Relaxed surfaces of Rb2CuF5 (Pnma)

Miller indices refer to the conventional cell with roughly a = 7.5 Å, b = 5.7 Å, c = 11.9 Å. A slab's termination, or an adsorbate's site, needn't be the most stable one. Unless it was free, the lattice is the bulk crystal's, which may come from another functional.

A (001) slab (4 Cu, 20 F and 8 Rb atoms), relaxed in r2SCAN:
32
Lattice="5.7045 0 0 0 7.4184 0 0 0 27.1515" pbc="T T F"
Rb 4.278 3.934 8.07
F 1.426 3.699 8.352
F 0.108 5.935 9.134
F 2.744 5.935 9.134
Rb 1.426 1.035 9.659
F 4.278 1.632 9.711
Cu 1.426 4.839 9.846
F 2.857 3.722 10.612
F 5.699 3.722 10.612
Cu 4.278 2.556 11.344
F 1.426 5.848 11.449
Rb 4.278 6.325 11.541
F 2.933 1.459 12.024
F 5.624 1.459 12.024
F 4.278 3.619 12.866
Rb 1.426 3.632 13.241
Rb 1.426 7.342 13.91
F 4.278 7.328 14.285
F 2.933 5.169 15.127
F 5.624 5.169 15.127
Rb 4.278 2.616 15.61
F 1.426 2.139 15.702
Cu 4.278 6.265 15.808
F 2.857 0.013 16.54
F 5.699 0.013 16.54
Cu 1.426 1.13 17.306
F 4.278 5.342 17.44
Rb 1.426 4.744 17.492
F 0.108 2.225 18.017
F 2.744 2.225 18.017
F 1.426 7.408 18.799
Rb 4.278 0.225 19.081

A (110) slab (12 Cu, 60 F and 24 Rb atoms), relaxed in r2SCAN:
96
Lattice="9.3581 0 0 0 11.9221 0 0 0 29.362" pbc="T T F"
F 0.975 5.834 7.09
Rb 4.808 2.272 7.888
F 0.11 3.722 8.051
F 7.225 1.345 8.196
Rb 0.553 1.048 8.604
Cu 0.762 5.215 8.684
F 5.565 5.111 8.815
F 3.398 11.899 9.043
F 7.905 5.981 9.087
Cu 6.292 6.649 9.334
F 1.529 6.646 9.372
F 4.693 7.364 9.537
Rb 6.563 11.027 9.5
F 7.007 8.185 9.797
F 9.332 10.538 9.923
Rb 2.488 9.231 9.966
F 2.74 2.303 10.094
Rb 7.378 3.333 10.199
F 0.675 4.532 10.324
F 5.229 1.399 10.427
Cu 3.523 0.726 10.79
Rb 3.605 4.938 10.946
F 8.548 0.87 11.128
F 1.731 0.049 11.258
F 4.279 11.004 11.395
F 6.302 5.973 11.481
Rb 9.259 6.973 11.725
Cu 9.355 11.175 11.683
F 7.688 10.413 12.051
F 2.875 7.34 12.241
F 0.872 9.655 12.289
Rb 5.461 8.569 12.374
F 3.572 1.443 12.525
Rb 0.953 2.621 12.497
F 5.642 3.656 12.546
F 8.162 4.541 12.754
Rb 6.425 0.949 13.066
Cu 6.467 5.196 13.205
F 2.113 5.042 13.389
F 0.044 11.884 13.53
F 4.657 5.905 13.654
F 7.237 6.829 13.811
Cu 2.878 6.663 13.989
Rb 2.949 10.945 13.967
F 1.19 7.364 14.347
F 5.763 10.448 14.43
F 3.716 8.182 14.64
Rb 8.428 9.249 14.613
F 8.579 2.221 14.727
Rb 3.868 3.288 14.751
F 6.533 4.487 14.936
F 1.748 1.403 15.02
Cu 0.06 0.701 15.377
Rb 9.345 4.984 15.398
F 5.06 0.868 15.556
F 7.639 11.865 15.712
F 2.894 5.922 15.836
F 0.825 11.002 15.976
Cu 5.829 11.157 16.161
Rb 5.87 6.911 16.299
F 4.134 10.501 16.612
F 8.723 7.404 16.842
F 6.654 9.617 16.82
Rb 1.984 8.581 16.868
Rb 6.834 2.608 16.991
F 0.063 1.377 17.126
F 2.065 3.694 17.077
F 4.608 4.452 17.315
Rb 3.036 1.011 17.641
Cu 2.94 5.214 17.683
F 5.995 0.011 17.886
F 8.016 5.042 17.971
F 1.206 6.009 18.108
F 3.747 6.831 18.238
Rb 8.69 10.898 18.419
Cu 8.772 6.687 18.577
F 7.065 7.359 18.938
F 2.257 10.49 19.043
Rb 4.916 9.293 19.165
F 0.197 8.263 19.274
Rb 0.449 3.269 19.398
F 2.963 4.576 19.443
F 5.287 2.221 19.571
F 7.602 1.403 19.836
Rb 5.732 5.065 19.865
F 1.409 0.684 19.996
Cu 6.003 0.686 20.034
F 4.39 0.014 20.275
F 8.895 5.936 20.323
F 6.731 11.07 20.552
Cu 2.175 11.176 20.683
Rb 2.383 7.008 20.761
F 5.069 7.304 21.17
F 2.826 9.683 21.316
Rb 7.486 8.232 21.478
F 1.967 11.797 22.276

A (101) slab (8 Cu, 40 F and 16 Rb atoms), relaxed in r2SCAN:
64
Lattice="5.7045 0 0 0 14.0418 0 0 0 27.6525" pbc="T T F"
Rb 1.426 2.458 8.121
F 2.931 9.941 8.089
F 5.626 9.941 8.089
F 4.278 2.715 8.379
Rb 1.426 12.145 8.986
Rb 1.426 7.978 9.27
Cu 4.278 9.99 9.336
F 1.426 5.04 9.418
Rb 4.278 5.331 9.379
F 4.278 11.833 9.421
F 2.92 0.679 9.544
F 5.636 0.679 9.544
F 4.278 8.077 9.493
Cu 4.278 1.832 10.05
F 0.015 3.114 10.616
F 2.837 3.114 10.616
F 0.01 10.018 10.742
F 2.842 10.018 10.742
Cu 1.426 4.354 11.191
F 0.088 5.534 11.728
F 2.764 5.534 11.728
F 4.278 1.198 11.786
F 1.426 11.994 11.898
Rb 1.426 0.74 11.995
F 1.426 8.254 12.137
Cu 1.426 10.123 12.105
Rb 4.278 7.982 12.261
Rb 4.278 12.325 12.25
F 1.426 3.542 12.889
Rb 4.278 3.679 13.37
F 0.082 10.191 13.397
F 2.771 10.191 13.397
Rb 1.426 6.444 14.283
F 2.934 13.972 14.256
F 5.623 13.972 14.256
F 4.278 6.579 14.764
Rb 1.426 2.139 15.393
Rb 1.426 11.838 15.403
F 4.278 1.868 15.516
Cu 4.278 14.04 15.549
Rb 4.278 9.382 15.659
F 4.278 12.169 15.755
F 2.941 4.588 15.924
F 5.616 4.588 15.924
F 1.426 8.924 15.867
Cu 4.278 5.767 16.462
F 2.862 0.104 16.911
F 5.694 0.104 16.911
F 2.867 7.008 17.037
F 5.689 7.008 17.037
Cu 1.426 8.289 17.604
F 0.068 9.443 18.11
F 2.784 9.443 18.11
F 1.426 2.044 18.161
F 4.278 5.081 18.235
F 1.426 12.33 18.232
Cu 1.426 0.131 18.317
Rb 1.426 4.79 18.274
Rb 4.278 2.143 18.384
Rb 4.278 12.018 18.668
F 1.426 7.406 19.274
Rb 4.278 7.663 19.532
F 0.079 0.181 19.564
F 2.774 0.181 19.564

A (111) slab (12 Cu, 60 F and 24 Rb atoms, net moment 2 μB), relaxed in r2SCAN with the first 34 atoms held:
96
Lattice="9.3581 0 0 3.4773 12.751 0 0 0 28.6653" pbc="T T F"
F 7.05 3.278 12.178
F 10.697 10.503 12.259
Rb 9.908 2.689 12.495
Rb 4.415 4.459 12.497
Rb 6.405 0.519 12.639
F 3.477 1.604 12.567
F 9.895 7.979 12.567
Rb 6.017 11.499 12.637
F 9.094 5.456 12.874
F 12.74 12.68 12.955
Rb 3.465 8.743 13.34
F 2.268 6.134 13.405
Cu 9.943 6.641 14.022
F 6.322 8.975 13.968
F 5.598 6.41 14.21
F 5.209 2.429 14.417
Cu 3.525 1.64 14.544
F 2.676 3.289 14.471
Rb 8.958 10.07 14.513
F 7.774 12.666 14.524
F 1.739 0.802 14.681
F 8.156 7.177 14.681
F 8.539 1.689 14.837
Rb 7.355 4.285 14.849
Cu 12.788 12.714 14.818
F 4.279 11.066 14.891
F 11.104 11.926 14.944
F 10.715 7.945 15.152
Cu 6.37 7.714 15.339
F 9.99 5.38 15.393
Rb 3.49 5.611 16.021
F 4.686 8.22 15.957
F 3.573 1.675 16.406
F 7.219 8.899 16.487
F 10.566 4.824 8.025
Rb 8.085 5.932 8.315
F 6.886 3.105 8.409
Rb 3.984 4.631 8.433
Rb 5.932 0.454 8.537
Rb 0.652 2.378 8.539
F 3.262 7.196 8.578
F 4.198 9.786 8.633
F 3.412 1.599 8.692
F 5.839 7.72 9.159
Rb 6.994 10.168 9.255
F 9.831 10.656 9.728
Cu 4.14 8.289 9.769
F 9.027 8.072 9.959
F 8.681 4.016 10.217
F 6.176 4.885 10.233
F 7.79 1.465 10.285
Cu 7 3.218 10.311
Rb 12.463 11.569 10.407
F 5.199 2.382 10.493
F 11.672 8.806 10.527
F 1.737 0.768 10.623
Cu 3.421 1.58 10.579
F 2.648 3.294 10.608
Rb 10.856 6.013 10.555
F 7.716 12.659 10.604
F 4.126 6.908 11.072
Cu 9.874 9.333 11.078
F 4.962 9.46 11.074
F 8.19 9.857 11.726
Rb 6.948 7.214 11.799
F 0.09 0.065 16.707
Rb 0.941 2.806 16.712
Rb 6.539 1.13 16.807
F 6.455 6.347 16.766
Rb 6.321 11.704 16.797
Rb 11.936 9.923 16.917
F 5.577 3.774 16.982
F 9.275 11.109 17.163
Rb 9.198 7.082 17.491
F 8.133 4.342 17.594
Cu 6.429 4.915 18.184
F 1.797 4.959 18.415
F 2.66 7.312 18.354
F 4.7 5.489 18.704
F 9.817 9.45 18.915
F 4.38 11.089 18.851
Cu 9.155 11.07 18.936
F 11.386 11.962 18.949
Cu 3.631 12.697 18.938
F 8.377 12.653 18.867
F 1.745 0.711 18.961
Rb 5.424 8.189 18.986
F 8.783 1.54 19.076
Rb 3.948 2.575 19.203
F 7.29 6.142 19.334
F 6.425 3.585 19.491
Cu 2.678 6.008 19.555
Rb 8.939 4.043 20.314
F 8.896 10.982 20.634
F 2.508 4.726 20.742
F 3.426 7.066 20.705

A (211) slab (16 Cu, 80 F and 32 Rb atoms, net moment 1.9 μB), relaxed in r2SCAN with the first 46 atoms held:
128
Lattice="13.2166 0 0 -4.9243 12.6866 0 0 0 28.1656" pbc="T T F"
F -2.556 7.302 11.943
Rb 7.148 10.614 12.424
Rb 6.332 2.297 12.479
F 9.164 1.835 12.574
Rb 3.002 4.17 12.563
F 0 4.338 12.578
Rb 10.215 4.506 12.593
F 4.053 6.841 12.582
Cu 4.098 8.704 12.579
F 4.146 10.681 12.578
Cu 4.194 12.659 12.578
Rb 6.885 6.378 12.677
Rb 1.144 10.748 12.733
F 2.556 1.374 13.214
F -1.048 9.024 13.33
F 9.503 9.265 13.358
Rb -0.276 1.43 13.683
Cu -2.51 7.888 13.711
F 5.56 8.702 13.778
F 5.561 12.563 13.829
F 1.415 6.119 13.968
F 2.895 8.805 13.998
F 7.839 0.082 14.083
F -1.231 6.425 14.083
F 7.86 4.046 14.168
F 9.34 6.731 14.198
F 5.194 0.287 14.336
F 5.195 4.148 14.388
Cu 0.048 4.963 14.454
Rb -2.186 11.42 14.483
F 1.252 3.585 14.807
F -1.414 3.826 14.835
F 8.199 11.476 14.952
Rb 9.61 2.102 15.433
Rb 3.87 6.472 15.488
Cu 6.561 0.192 15.588
F 6.608 2.169 15.587
Cu 6.656 4.146 15.587
F 6.702 6.009 15.583
Rb 0.54 8.345 15.572
F -2.462 8.512 15.587
Rb 7.753 8.68 15.602
F 1.591 11.015 15.591
Rb 3.607 2.236 15.742
Rb 4.423 10.553 15.686
F 0.093 5.548 16.223
F 1.42 10.479 7.863
F -1.092 10.454 8.042
F 7.996 4.448 8.261
F 5.208 4.574 8.344
F 5.393 8.543 8.337
Cu 0.197 9.292 8.428
F 1.479 8.074 8.649
Rb 2.856 3.048 8.682
F -1.065 8.074 8.842
F -0.015 3.005 8.944
Rb 9.853 6.377 9.204
F 6.884 10.286 9.322
F 6.767 6.729 9.444
Cu 6.777 8.521 9.41
Rb 0.265 12.61 9.409
Cu 6.635 4.464 9.522
Rb 12.778 0.34 9.587
F 2.354 0.35 9.606
F 6.585 2.607 9.622
Rb 3.726 6.65 9.643
Rb 3.668 10.498 9.553
Rb 9.321 2.284 9.802
F 1.443 4.815 10.319
F -1.311 4.99 10.306
F 8.242 8.497 10.391
F 0.282 10.013 10.371
Cu -0.04 3.691 10.681
Rb -2.452 9.958 10.667
F 8.054 4.573 10.814
F 5.408 4.7 10.927
F 3.894 1.978 10.987
F 1.225 2.282 11.14
F 5.359 8.691 11.142
F 5.383 12.537 11.11
F 11.808 2.506 11.156
Rb 0.293 7.236 11.347
F 2.709 8.739 11.347
F 2.762 12.671 11.328
Cu 2.496 0.81 11.445
F -1.206 12.133 11.776
F -3.891 12.324 11.815
F 1.444 0.496 16.336
F 11.981 0.814 16.454
Rb 10.474 5.786 16.631
Cu 8.239 12.069 16.737
F 8.034 0.191 16.768
F 8.073 4.039 16.83
F 5.346 0.287 17.007
F 5.405 8.217 17.029
F -1.063 10.341 17.002
F -3.715 10.564 17.039
F 5.382 4.205 17.078
F 2.706 4.571 17.231
F 6.824 10.921 17.197
Cu -2.424 9.166 17.49
Rb 0.495 2.836 17.557
F 2.675 8.222 17.683
F -1.166 7.846 17.849
F 9.31 8.036 17.844
Rb 1.466 10.735 18.427
F 3.763 2.485 18.492
Cu 4.351 8.229 18.53
Cu 3.971 4.343 18.584
Rb 7.105 6.028 18.603
F 4.218 6.32 18.571
F -4.784 12.516 18.566
Rb -1.962 12.509 18.615
F 4.179 10.046 18.715
Rb 6.713 2.088 18.751
Rb 0.949 6.295 18.792
F -1.29 4.633 18.925
Rb 5.13 12.624 18.969
F -2.432 9.831 19.229
F 9.545 5.027 19.43
F 11.644 2.248 19.463
Cu 10.588 3.634 19.469
Rb 7.992 9.867 19.494
F 5.751 8.194 19.709
F 5.373 4.24 19.764
F 2.633 4.486 19.839
F 9.256 2.602 19.89
F 2.621 12.53 19.866

A (120) slab (16 Cu, 80 F and 32 Rb atoms), relaxed in r2SCAN with the first 54 atoms held:
128
Lattice="11.9221 0 0 0 15.8957 0 0 0 28.7708" pbc="T T F"
F 5.961 3.462 12.389
F 2.25 7.356 12.419
Rb 9.277 7.516 12.358
F 5.961 11.41 12.389
Rb 2.645 15.304 12.42
F 9.672 15.464 12.358
F 10.494 2.069 12.834
Cu 0.735 6.357 12.804
Rb 4.972 6.397 12.788
F 10.494 10.077 12.992
F 5.076 13.91 12.955
F 4.533 9.281 13.117
F 11.037 5.448 13.153
F 4.533 1.393 13.274
Cu 6.696 13.001 13.305
Rb 10.933 12.96 13.32
F 0 0 13.72
Rb 8.606 4.054 13.689
F 0 7.948 13.72
F 8.212 12.002 13.689
F 3.711 3.894 13.751
Rb 3.316 11.842 13.751
Rb 0.989 2.935 14.119
Cu 5.226 2.894 14.135
F 7.389 14.502 14.165
F 7.389 6.615 14.323
F 0.885 10.448 14.286
F 1.428 5.819 14.448
F 6.846 1.985 14.484
Cu 11.187 9.539 14.636
F 1.428 13.827 14.606
Rb 6.95 9.498 14.652
Rb 9.277 0.592 15.02
F 9.672 8.539 15.02
F 2.25 0.432 15.082
F 5.961 4.486 15.051
Rb 2.645 8.38 15.082
F 5.961 12.434 15.051
F 10.494 11.04 15.496
Cu 0.735 15.328 15.466
Rb 4.972 15.369 15.45
F 5.076 6.986 15.618
F 10.494 3.153 15.654
F 4.533 2.356 15.779
F 11.037 14.419 15.815
F 4.533 10.365 15.937
Rb 10.933 6.036 15.983
Cu 6.696 6.077 15.967
F 0 1.024 16.382
Rb 3.316 4.917 16.413
F 8.212 5.077 16.351
F 0 8.971 16.382
F 3.711 12.866 16.413
Rb 8.606 13.025 16.351
Rb 1.95 15.562 7.87
F 4.716 15.213 7.964
Rb 8.631 2.107 8.538
F 3.724 1.654 8.578
F 11.832 13.981 8.664
F 6.988 0.055 9.047
Cu 5.25 0.736 9.003
F 7.58 4.434 9.035
F 1.231 11.667 9.313
F 5.974 2.343 9.789
Rb 9.382 14.469 9.797
F 2.288 14.054 9.939
F 5.866 10.105 9.951
Rb 4.766 12.985 10.1
Cu 0.645 13.163 10.202
F 10.538 1.088 10.273
F 5.219 4.944 10.347
F 4.659 0.041 10.576
F 10.877 12.344 10.592
Cu 6.777 4.025 10.651
Rb 10.952 3.981 10.838
F 8.253 2.934 11.072
Rb 3.352 3.064 11.051
F 3.684 10.46 11.092
F 11.795 6.964 11.221
Rb 8.518 10.96 11.163
F 0.024 14.832 11.208
Rb 0.963 9.696 11.312
F 7.588 5.458 11.513
Cu 5.188 9.663 11.508
F 0.883 1.52 11.626
F 7.367 13.488 11.596
F 1.349 12.531 11.834
F 1.372 4.813 11.943
F 6.661 8.738 11.877
Cu 11.216 0.56 11.964
Rb 6.977 0.507 12.078
Rb 1.017 11.927 16.692
F 7.333 7.621 16.828
Cu 5.254 11.873 16.807
F 0.7 3.695 16.894
F 7.31 15.799 16.937
F 6.845 10.913 17.145
F 1.406 14.841 17.175
Cu 11.149 2.771 17.263
F 1.626 6.975 17.258
Rb 6.924 2.737 17.459
F 5.834 5.47 17.55
Rb 2.557 1.474 17.608
F 5.985 13.497 17.562
F 9.645 1.974 17.678
Rb 9.313 9.369 17.72
F 2.291 9.499 17.699
Rb 4.991 8.453 17.933
Cu 0.815 8.409 18.12
F 4.916 0.09 18.179
F 10.621 12.393 18.194
F 11.18 7.489 18.424
F 4.577 11.345 18.498
Cu 6.606 15.166 18.569
Rb 10.726 15.344 18.671
F 11.827 2.329 18.82
F 8.249 14.275 18.832
F 0.013 10.09 18.982
Rb 3.421 13.861 18.974
F 7.193 0.766 19.458
F 1.618 8 19.736
F 1.027 12.378 19.723
Cu 11.212 11.698 19.768
F 5.871 14.348 20.107
Rb 2.67 10.326 20.233
F 9.684 10.781 20.193
F 10.678 13.117 20.806
Rb 7.912 12.769 20.903

A (011) slab (12 Cu, 60 F and 24 Rb atoms), relaxed in r2SCAN:
96
Lattice="7.4184 0 0 0 13.2166 0 0 0 31.3373" pbc="T T F"
F 3.729 8.746 8.18
Rb 7.349 12.461 8.183
Rb 3.262 6.096 8.26
F 2.557 3.456 8.536
F 1.545 10.421 8.636
F 1.918 0.947 8.686
F 1.335 7.784 8.989
Cu 1.477 2.448 9.628
Cu 2.527 9.144 9.568
Rb 6.252 9.128 9.558
F 5.293 0.232 9.899
Rb 5.12 3.14 9.924
F 5.613 6.322 9.87
F 0.459 3.884 10.118
F 3.774 10.356 10.256
F 0.154 1.337 10.558
F 3.499 7.739 10.687
F 7.261 11.86 10.766
F 3.503 5.137 10.965
F 2.603 2.355 11.054
F 1.425 9.363 11.096
Rb 2.648 12.692 11.107
Rb 0.92 6.444 11.387
Cu 6.303 0.074 11.457
Cu 4.702 6.467 11.496
F 5.82 7.881 12.09
F 5.433 1.566 12.215
F 5.846 5.185 12.268
F 5.14 12.114 12.308
Rb 3.614 9.569 12.947
Rb 0.2 3.038 12.99
F 0.024 13.203 13.053
F 3.743 6.572 13.208
Rb 7.279 10.239 13.167
Rb 3.792 3.583 13.379
F 2.296 1.199 13.714
F 1.459 7.854 13.818
F 1.56 5.201 14.043
F 2.123 11.76 13.952
Cu 1.184 0.026 14.635
Rb 4.827 0.267 14.745
Cu 2.536 6.653 14.754
Rb 6.282 6.88 14.807
F 5.137 10.664 15.085
F 5.98 4.081 15.183
F 0.14 1.426 15.285
F 3.599 8.019 15.418
F 7.397 11.997 15.601
F 3.688 5.366 15.736
F 7.308 9.344 15.92
F 3.849 2.72 16.053
F 2.271 0.065 16.155
F 1.428 6.698 16.252
Rb 2.573 10.483 16.531
Rb 1.118 3.879 16.592
Cu 6.245 10.71 16.583
Cu 4.893 4.121 16.702
F 5.27 12.162 17.294
F 5.832 5.602 17.385
F 5.168 9.509 17.519
F 6.005 2.948 17.623
Rb 0.083 0.563 17.959
F 0.034 10.791 18.13
Rb 3.57 7.124 18.171
Rb 3.909 1.108 18.348
F 3.733 4.159 18.285
Rb 7.323 7.793 18.391
F 1.431 5.249 19.029
F 1.723 2.581 19.122
F 2.137 12.178 19.069
F 2.111 9.481 19.247
Cu 0.993 10.896 19.841
Cu 2.593 4.073 19.88
Rb 4.629 10.919 19.95
Rb 6.357 4.671 20.231
F 5.134 7.999 20.241
F 6.312 1.791 20.284
F 7.213 12.226 20.372
F 3.552 5.503 20.571
F 7.208 9.623 20.651
F 3.864 2.809 20.779
F 0.065 7.007 21.081
F 4.168 0.262 21.219
Rb 1.411 1.006 21.414
F 1.583 3.914 21.438
F 1.903 11.04 21.467
Cu 5.187 1.698 21.709
Rb 2.543 8.234 21.779
Cu 6.236 8.219 21.77
F 5.044 9.579 22.348
F 5.627 3.199 22.651
F 5.254 6.942 22.701
F 6.266 0.69 22.801
Rb 6.972 11.267 23.077
Rb 3.64 4.902 23.154
F 0.019 8.617 23.157

A (012) slab (12 Cu, 60 F and 24 Rb atoms), relaxed in r2SCAN:
96
Lattice="7.4184 0 0 0 16.5016 0 0 0 29.4877" pbc="T T F"
F 2.301 2.426 8.125
F 5.285 0.889 8.646
F 2.171 4.957 8.622
Rb 3.489 7.427 8.941
Cu 1.276 3.458 9.212
Rb 4.773 3.592 9.196
F 0.08 15.765 9.171
F 0.157 1.91 9.659
F 3.797 10.14 9.788
Rb 2.679 0.33 9.858
F 7.363 4.471 9.948
Cu 6.352 0.412 10.064
F 1.455 8.76 10.105
Rb 3.722 13.001 10.521
F 5.193 15.483 10.504
F 5.779 7.232 10.643
F 2.297 3.151 10.7
F 1.538 11.383 10.697
Rb 7.328 13.66 10.96
F 3.72 5.632 11.109
F 5.333 1.597 11.17
Cu 2.538 9.855 11.181
Rb 6.372 9.885 11.256
F 3.564 8.219 11.727
F 7.415 16.461 11.701
Rb 0.994 6.565 11.831
F 2.153 14.84 12.023
Cu 4.789 6.748 12.142
F 3.668 10.888 12.275
Rb 0.063 2.878 12.473
F 5.932 5.333 12.581
F 1.408 9.478 12.636
F 2.29 0.947 12.651
F 5.134 13.481 12.826
Rb 3.855 3.384 12.958
F 5.794 7.924 13.232
F 7.232 11.913 13.188
Cu 1.201 16.029 13.172
Rb 4.859 16.245 13.334
F 3.716 6.25 13.727
F 0.023 14.521 13.713
F 1.598 4.602 14.091
Rb 2.553 12.791 14.12
F 0.164 0.637 14.247
Cu 6.228 13.031 14.277
Rb 3.57 9.168 14.518
F 2.313 15.591 14.603
F 1.41 7.193 14.665
F 5.119 11.644 14.822
F 6.022 3.246 14.885
Rb 7.279 9.668 14.97
F 3.873 1.698 15.241
Cu 2.519 5.805 15.21
Rb 6.262 6.045 15.368
F 5.307 14.235 15.397
F 3.732 4.316 15.775
F 0.007 12.586 15.761
Rb 1.15 2.591 16.154
Cu 4.91 2.807 16.316
F 3.523 6.923 16.3
F 2.085 10.912 16.256
Rb 0.146 15.453 16.53
F 1.425 5.355 16.662
F 6 1.388 16.837
F 5.117 9.358 16.851
F 2.223 13.504 16.907
Rb 3.772 15.958 17.014
F 7.378 7.949 17.213
Cu 1.08 12.088 17.345
F 5.862 3.996 17.464
Rb 4.703 12.272 17.657
F 3.705 2.375 17.786
F 7.273 10.618 17.761
Rb 2.663 8.952 18.232
F 1.624 0.738 18.318
Cu 6.248 8.981 18.307
F 0.011 13.205 18.378
Rb 3.619 5.176 18.528
F 5.247 7.453 18.791
F 2.07 11.604 18.845
F 6.006 15.686 18.788
F 1.484 3.353 18.984
Rb 0.013 5.835 18.967
Cu 2.643 1.923 19.424
F 5.164 10.077 19.383
F 3.654 14.365 19.539
Rb 6.388 2.005 19.629
F 0.088 8.696 19.7
F 3.866 0.425 19.829
F 3.789 3.071 20.317
Rb 1.064 15.245 20.292
Cu 4.985 15.379 20.276
Rb 7.198 11.409 20.547
F 1.576 1.445 20.842
F 5.881 13.879 20.865
F 6.01 16.411 21.362

A (111) slab (12 Cu, 60 F and 24 Rb atoms), relaxed in r2SCAN with the first 38 atoms held:
96
Lattice="9.3581 0 0 3.4773 12.751 0 0 0 28.7288" pbc="T T F"
Rb 9.908 2.689 12.178
Rb 4.415 4.459 12.18
Rb 6.405 0.519 12.322
F 3.477 1.604 12.25
F 9.895 7.979 12.25
Rb 6.017 11.499 12.32
F 9.094 5.456 12.558
F 12.74 12.68 12.639
Rb 3.465 8.743 13.024
F 2.268 6.134 13.088
Cu 9.943 6.641 13.706
F 6.322 8.975 13.652
F 5.598 6.41 13.893
F 5.209 2.429 14.101
Cu 3.525 1.64 14.227
F 2.676 3.289 14.154
Rb 8.958 10.07 14.197
F 7.774 12.666 14.208
F 1.739 0.802 14.364
F 8.156 7.177 14.364
F 8.539 1.689 14.521
Rb 7.355 4.285 14.532
Cu 12.788 12.714 14.501
F 4.279 11.066 14.575
F 11.104 11.926 14.628
F 10.715 7.945 14.835
Cu 6.37 7.714 15.023
F 9.99 5.38 15.077
F 4.686 8.22 15.641
Rb 3.49 5.611 15.705
F 3.573 1.675 16.09
F 7.219 8.899 16.171
Rb 6.43 1.085 16.406
Rb 0.937 2.856 16.408
F 0 0 16.478
F 6.418 6.375 16.478
Rb 11.898 9.895 16.548
Rb 6.405 11.666 16.551
Rb 5.954 0.521 8.197
F 6.707 3.079 8.171
Rb 4.34 4.416 8.172
F 3.482 1.631 8.385
F 3.116 6.946 8.422
F 5.526 7.957 8.559
Rb 7.209 10.128 8.927
F 9.939 10.665 9.44
Cu 3.981 8.131 9.507
F 9.034 8.152 9.687
F 8.707 3.945 9.864
F 7.697 1.438 10.039
Cu 7.024 3.221 10.028
F 6.186 4.897 10.061
Rb 12.449 11.856 10.08
Rb 10.562 5.845 10.189
F 11.648 8.704 10.205
Cu 3.414 1.596 10.252
F 5.185 2.397 10.263
F 2.696 3.345 10.304
F 4.742 9.64 10.337
F 7.714 12.652 10.269
F 1.763 0.749 10.353
Cu 9.906 9.357 10.806
F 4.242 6.984 10.895
Rb 7.077 7.105 11.449
F 8.24 9.921 11.446
F 7.112 3.251 11.914
F 10.799 10.497 11.965
F 5.603 3.8 16.749
F 9.164 11.179 16.741
F 8.143 4.438 17.291
Rb 9.388 7.109 17.31
Cu 6.456 4.969 17.922
F 2.032 5.017 18.016
F 2.987 7.577 18.05
F 1.714 0.762 18.419
F 4.22 10.956 18.417
F 8.61 1.636 18.454
F 4.683 5.528 18.469
Rb 5.722 8.367 18.529
F 11.035 11.887 18.545
Cu 3.532 12.702 18.495
Cu 9.215 11.195 18.56
Rb 3.797 2.728 18.706
F 9.93 9.53 18.723
F 5.206 0.189 18.888
F 7.316 6.2 19.03
F 7.558 10.572 18.951
F 6.485 3.659 19.276
Cu 2.985 6.129 19.295
Rb 9.357 4.448 19.864
F 10.728 6.804 19.961
F 2.88 4.64 20.425
Rb 2.67 9.446 20.368
F 12.755 12.624 20.352
Rb 7.012 1.364 20.538
F 3.997 7.181 20.461

A (010) slab (8 Cu, 40 F and 16 Rb atoms), relaxed in r2SCAN:
64
Lattice="7.4184 0 0 0 11.9221 0 0 0 27.3089" pbc="T T F"
F 1.189 6.977 7.985
F 5.432 10.395 8.1
F 0.179 0.201 8.39
Rb 6.077 7.704 9.044
Rb 2.705 10.857 9.073
F 3.276 8.079 9.204
F 1.648 4.836 9.389
Cu 2.22 6.606 9.418
F 5.202 0.833 9.479
Rb 7.402 2.588 9.546
Rb 3.757 3.129 9.475
Cu 6.361 11.215 9.462
F 0.163 9.806 9.63
F 5.836 4.627 10.645
F 3.567 6.002 10.712
F 1.146 7.273 10.729
F 5.183 10.349 10.705
F 2.17 1.391 10.855
F 7.264 0.064 11.076
F 3.779 3.726 12.102
Cu 4.804 5.285 12.07
F 5.737 6.914 12.065
Rb 3.518 8.627 12.13
Rb 1.057 4.947 12.247
Cu 1.152 0.744 12.3
Rb 4.798 0.869 12.295
Rb 7.27 9.322 12.344
F 2.122 11.047 12.252
F 0.113 2.296 12.353
F 5.932 4.588 13.384
F 3.645 5.991 13.503
F 2.322 1.434 13.585
F 1.39 7.396 13.723
F 0.067 0.03 13.804
F 5.198 10.549 13.924
Rb 3.86 3.361 14.963
Cu 2.56 6.705 15.008
Rb 6.332 6.831 15.013
F 3.599 8.257 14.955
F 1.59 5.086 15.056
Rb 2.655 10.907 15.061
F 5.394 0.953 15.243
Rb 0.193 2.666 15.178
F 7.351 9.687 15.205
Cu 6.327 11.246 15.238
F 3.866 6.026 16.232
F 1.541 7.352 16.453
F 0.145 0.04 16.596
F 2.566 1.311 16.579
F 5.947 4.388 16.603
F 5.295 10.588 16.663
F 3.549 3.845 17.677
Cu 4.769 5.254 17.846
F 5.929 6.795 17.829
Rb 3.729 8.549 17.762
Rb 7.374 9.09 17.833
Cu 1.492 0.645 17.89
F 2.064 10.797 17.919
F 0.436 2.118 18.103
Rb 1.006 4.896 18.234
Rb 5.053 1.743 18.264
F 3.533 6.162 18.918
F 5.698 4.433 19.208
F 2.522 1.016 19.323
